Relaxed structures: I4/mmm XeF2(110) on P42/mnm TiO2(100)

4 cells of XeF2(110) on 6 of TiO2(100), with [1-10] along [001]; the film is strained by +1.7% and −2.1% in the plane and +0.5% along its normal. The learned potential PET-MAD placed the film on the substrate, for up to three pairs of terminations. DFT then relaxed up to 6 Å on each side of the interface, with the rest of the substrate held and the rest of the film rigid, and the same atoms of each slab alone.

The interface (56 F, 96 O, 48 Ti and 28 Xe atoms), relaxed in r2SCAN+rVV10:
228
Lattice="5.9148 0 0 0 13.7624 0 0 0 51.84" pbc="T T F"
O 2.956 1.715 6.631
O 5.913 1.715 6.631
O 2.956 6.302 6.631
O 5.913 6.302 6.631
O 2.956 10.89 6.631
O 5.913 10.89 6.631
Ti 1.475 2.211 7.606
Ti 4.433 2.211 7.606
Ti 1.475 6.798 7.606
Ti 4.433 6.798 7.606
Ti 1.475 11.386 7.606
Ti 4.433 11.386 7.606
O 0.003 3.413 8.388
O 2.96 3.413 8.388
O 0.003 8 8.388
O 2.96 8 8.388
O 0.003 12.588 8.388
O 2.96 12.588 8.388
O 1.48 1.005 8.975
O 4.437 1.005 8.975
O 1.48 5.592 8.975
O 4.437 5.592 8.975
O 1.48 10.18 8.975
O 4.437 10.18 8.975
Ti 2.948 4.555 9.848
Ti 5.905 4.555 9.848
Ti 2.948 9.142 9.848
Ti 5.905 9.142 9.848
Ti 2.948 13.73 9.848
Ti 5.905 13.73 9.848
O 1.478 3.74 10.743
O 4.436 3.74 10.743
O 1.478 8.327 10.743
O 4.436 8.327 10.743
O 1.478 12.915 10.743
O 4.436 12.915 10.743
O 0.001 1.45 11.257
O 2.958 1.45 11.257
O 0.001 6.037 11.257
O 2.958 6.037 11.257
O 0.001 10.625 11.257
O 2.958 10.625 11.257
Ti 1.479 2.294 12.162
Ti 4.436 2.294 12.162
Ti 1.479 6.881 12.162
Ti 4.436 6.881 12.162
Ti 1.479 11.469 12.162
Ti 4.436 11.469 12.162
O 0 3.192 13.06
O 2.957 3.192 13.06
O 0 7.779 13.06
O 2.957 7.779 13.06
O 0 12.367 13.06
O 2.957 12.367 13.06
O 1.479 0.898 13.557
O 4.436 0.898 13.557
O 1.479 5.485 13.557
O 4.436 5.485 13.557
O 1.479 10.073 13.557
O 4.436 10.073 13.557
Ti 0 0 14.455
Ti 2.957 0 14.455
Ti 0 4.588 14.455
Ti 2.957 4.588 14.455
Ti 0 9.175 14.455
Ti 2.957 9.175 14.455
O 1.479 3.689 15.353
O 4.436 3.689 15.353
O 1.479 8.277 15.353
O 4.436 8.277 15.353
O 1.479 12.864 15.353
O 4.436 12.864 15.353
O 0 1.396 15.851
O 2.957 1.396 15.851
O 0 5.983 15.851
O 2.957 5.983 15.851
O 0 10.571 15.851
O 2.957 10.571 15.851
Ti 1.479 2.294 16.749
Ti 4.436 2.294 16.749
Ti 1.479 6.881 16.749
Ti 4.436 6.881 16.749
Ti 1.479 11.469 16.749
Ti 4.436 11.469 16.749
O 0 3.192 17.647
O 2.957 3.192 17.647
O 0 7.779 17.647
O 2.957 7.779 17.647
O 0 12.367 17.647
O 2.957 12.367 17.647
O 1.479 0.898 18.145
O 4.436 0.898 18.145
O 1.479 5.485 18.145
O 4.436 5.485 18.145
O 1.479 10.073 18.145
O 4.436 10.073 18.145
Ti 0 0 19.043
Ti 2.957 0 19.043
Ti 0 4.588 19.043
Ti 2.957 4.588 19.043
Ti 0 9.175 19.043
Ti 2.957 9.175 19.043
O 1.478 3.729 19.94
O 4.437 3.729 19.94
O 1.48 8.319 19.942
O 4.436 8.318 19.942
O 1.479 12.906 19.941
O 4.437 12.906 19.941
O 0 1.43 20.463
O 2.958 1.429 20.465
O 0 6.019 20.467
O 2.958 6.019 20.468
O 0 10.607 20.465
O 2.958 10.61 20.463
Ti 1.478 2.26 21.357
Ti 4.438 2.261 21.357
Ti 1.478 6.852 21.36
Ti 4.437 6.851 21.36
Ti 1.48 11.442 21.355
Ti 4.435 11.442 21.356
O 0 3.298 22.216
O 2.958 3.299 22.206
O 0 7.891 22.214
O 2.958 7.887 22.222
O 0 12.478 22.213
O 2.958 12.482 22.217
O 1.478 1.11 22.816
O 4.438 1.11 22.816
O 1.476 5.695 22.813
O 4.439 5.694 22.814
O 1.485 10.288 22.809
O 4.431 10.287 22.809
Ti 0.001 4.492 23.608
Ti 2.957 4.499 23.58
Ti 0.001 9.105 23.585
Ti 2.958 9.088 23.606
Ti 0 13.673 23.596
Ti 2.958 13.68 23.605
O 1.486 3.969 24.553
O 4.43 3.97 24.551
O 1.471 8.581 24.559
O 4.445 8.582 24.558
O 1.479 13.159 24.563
O 4.437 13.158 24.563
F 2.959 9.373 27.282
F 0.021 9.887 27.27
Xe 2.967 11.383 27.283
F 2.969 13.394 27.296
Xe 5.906 1.049 27.367
F 2.964 2.46 27.415
F 5.911 3.054 27.371
F 0.012 5.86 27.417
Xe 0.017 7.879 27.397
F 5.903 12.803 27.356
Xe 2.963 4.464 27.49
F 2.968 6.481 27.489
Xe 2.967 1.017 30.325
F 0.015 2.457 30.332
Xe 0.014 4.469 30.349
F 0.013 6.48 30.344
Xe 2.985 7.93 30.311
F 0.028 9.346 30.312
F 2.986 9.947 30.282
Xe 0.028 11.356 30.304
F 2.967 12.764 30.296
F 0.027 13.372 30.306
F 2.967 3.027 30.36
F 2.986 5.919 30.353
Xe 0.009 1.029 33.276
F 3.023 2.441 33.272
F 5.868 3.059 33.276
Xe 2.967 4.47 33.276
F 0.066 5.882 33.272
F 2.91 6.499 33.276
Xe 0.009 7.91 33.276
F 3.023 9.322 33.272
F 5.868 9.94 33.276
Xe 2.967 11.351 33.276
F 0.066 12.763 33.272
F 2.91 13.381 33.276
Xe 2.967 1.029 36.198
F 0.066 2.441 36.194
F 2.91 3.059 36.198
Xe 0.009 4.47 36.198
F 3.023 5.882 36.194
F 5.868 6.499 36.198
Xe 2.967 7.91 36.198
F 0.066 9.322 36.194
F 2.91 9.94 36.198
Xe 0.009 11.351 36.198
F 3.023 12.763 36.194
F 5.868 13.381 36.198
Xe 0.009 1.029 39.12
F 3.023 2.441 39.116
F 5.868 3.059 39.12
Xe 2.967 4.47 39.12
F 0.066 5.882 39.116
F 2.91 6.499 39.12
Xe 0.009 7.91 39.12
F 3.023 9.322 39.116
F 5.868 9.94 39.12
Xe 2.967 11.351 39.12
F 0.066 12.763 39.116
F 2.91 13.381 39.12
Xe 2.966 1.027 42.102
F 0.008 2.44 42.108
F 2.961 3.055 42.119
Xe 0.009 4.468 42.102
F 2.966 5.881 42.108
F 0.003 6.495 42.119
Xe 2.966 7.908 42.102
F 0.008 9.322 42.108
F 2.961 9.936 42.119
Xe 0.009 11.349 42.102
F 2.966 12.762 42.108
F 0.003 13.377 42.119
Xe 0.014 1.028 45.108
F 0.015 3.054 45.11
Xe 2.972 4.469 45.108
F 2.973 6.495 45.11
Xe 0.014 7.91 45.108
F 0.015 9.935 45.11
Xe 2.972 11.35 45.108
F 2.973 13.376 45.11
F 2.974 2.444 45.16
F 0.017 5.885 45.16
F 2.974 9.325 45.16
F 0.017 12.766 45.16

The strained slab of I4/mmm XeF2(110) alone (56 F and 28 Xe atoms), relaxed in r2SCAN+rVV10:
84
Lattice="5.9148 0 0 0 13.7624 0 0 0 32" pbc="T T F"
Xe 5.908 1.022 7.14
F 2.948 2.45 7.144
F 5.908 3.031 7.138
F 5.908 5.893 7.141
F 2.956 6.469 7.146
Xe 5.909 7.902 7.147
F 2.948 9.335 7.141
F 5.911 9.913 7.142
F 5.899 12.771 7.135
F 2.953 13.357 7.143
Xe 2.955 4.461 7.155
Xe 2.95 11.344 7.153
Xe 2.972 1.02 10.106
F 0.004 2.447 10.1
F 2.976 3.03 10.108
Xe 0.006 4.461 10.101
F 2.956 5.892 10.111
F 0.013 6.473 10.103
Xe 2.956 7.902 10.114
F 0.012 9.329 10.101
F 2.963 9.913 10.111
Xe 0.015 11.34 10.098
F 2.968 12.771 10.102
F 0.018 13.354 10.104
Xe 0.004 1.023 13.079
F 3.018 2.435 13.075
F 5.863 3.052 13.079
Xe 2.962 4.463 13.079
F 0.061 5.875 13.075
F 2.905 6.493 13.079
Xe 0.004 7.904 13.079
F 3.018 9.316 13.075
F 5.863 9.934 13.079
Xe 2.962 11.345 13.079
F 0.061 12.757 13.075
F 2.905 13.374 13.079
Xe 2.962 1.023 16.001
F 0.061 2.435 15.997
F 2.905 3.052 16.001
Xe 0.004 4.463 16.001
F 3.018 5.875 15.997
F 5.863 6.493 16.001
Xe 2.962 7.904 16.001
F 0.061 9.316 15.997
F 2.905 9.934 16.001
Xe 0.004 11.345 16.001
F 3.018 12.757 15.997
F 5.863 13.374 16.001
Xe 0.004 1.023 18.923
F 3.018 2.435 18.92
F 5.863 3.052 18.923
Xe 2.962 4.463 18.923
F 0.061 5.875 18.92
F 2.905 6.493 18.923
Xe 0.004 7.904 18.923
F 3.018 9.316 18.92
F 5.863 9.934 18.923
Xe 2.962 11.345 18.923
F 0.061 12.757 18.92
F 2.905 13.374 18.923
Xe 2.961 1.021 21.905
F 0.003 2.434 21.911
F 2.956 3.048 21.922
Xe 0.004 4.461 21.905
F 2.961 5.875 21.911
F 5.913 6.489 21.922
Xe 2.961 7.902 21.905
F 0.003 9.315 21.911
F 2.956 9.93 21.922
Xe 0.004 11.343 21.905
F 2.961 12.756 21.911
F 5.913 13.37 21.922
Xe 0.009 1.022 24.911
F 0.01 3.048 24.913
Xe 2.967 4.463 24.911
F 2.968 6.488 24.913
Xe 0.009 7.903 24.911
F 0.01 9.929 24.913
Xe 2.967 11.344 24.911
F 2.968 13.37 24.913
F 2.969 2.438 24.963
F 0.011 5.878 24.963
F 2.969 9.319 24.963
F 0.011 12.759 24.963
